Relaxed surfaces of Co3Pt (P63/mmc)

Miller indices refer to the conventional cell with roughly a = 5.2 Å, c = 4.1 Å. A slab's termination, or an adsorbate's site, needn't be the most stable one. Unless it was free, the lattice is the bulk crystal's, which may come from another functional.

A (0001) slab (18 Co and 6 Pt atoms, net moment 37 μB), relaxed in r2SCAN:
24
Lattice="5.191 0 0 -2.5955 4.4956 0 0 0 24.4946" pbc="T T F"
Pt 2.596 1.499 7.046
Co 0 1.457 7.176
Co -1.334 3.767 7.176
Co 1.334 3.767 7.176
Co 1.231 0.711 9.126
Co 3.96 0.711 9.126
Co 2.596 3.074 9.126
Pt 0 2.997 9.202
Co 0 1.402 11.224
Pt 2.596 1.499 11.202
Co -1.381 3.795 11.224
Co 1.381 3.795 11.224
Co 1.214 0.701 13.271
Co 3.977 0.701 13.271
Pt 0 2.997 13.292
Co 2.596 3.093 13.271
Pt 2.596 1.499 15.293
Co 0 1.421 15.368
Co -1.365 3.785 15.368
Co 1.365 3.785 15.368
Co 1.262 0.728 17.319
Co 3.929 0.728 17.319
Co 2.596 3.039 17.319
Pt 0 2.997 17.449

A (10-11) slab (24 Co and 8 Pt atoms, net moment 49.4 μB), relaxed in r2SCAN:
32
Lattice="5.191 0 0 2.5955 6.0911 0 0 0 25.7879" pbc="T T F"
Co 3.922 4.033 7.277
Co 6.46 4.033 7.277
Pt 2.596 6.039 8.073
Co 5.191 5.868 8.197
Pt 2.596 2.247 8.446
Co 5.191 2.445 8.565
Co 3.925 4.303 9.58
Co 6.457 4.303 9.58
Co 1.381 0.669 10.153
Co 3.81 0.669 10.153
Co 2.596 2.571 11.138
Pt 5.191 2.643 11.132
Pt 2.596 5.145 11.649
Co 5.191 5.194 11.558
Co 1.383 1.025 12.617
Co 3.808 1.025 12.617
Co 3.808 3.431 13.171
Co 6.574 3.431 13.171
Pt 5.191 5.403 14.138
Co 2.596 5.353 14.23
Co 2.596 1.885 14.65
Pt 5.191 1.813 14.656
Co 3.81 3.787 15.635
Co 6.573 3.787 15.635
Co 1.266 0.154 16.208
Co 3.925 0.154 16.208
Co 5.191 2.011 17.223
Pt 2.596 2.209 17.342
Co 2.596 4.68 17.591
Pt 5.191 4.508 17.715
Co 1.269 0.423 18.511
Co 3.922 0.423 18.511
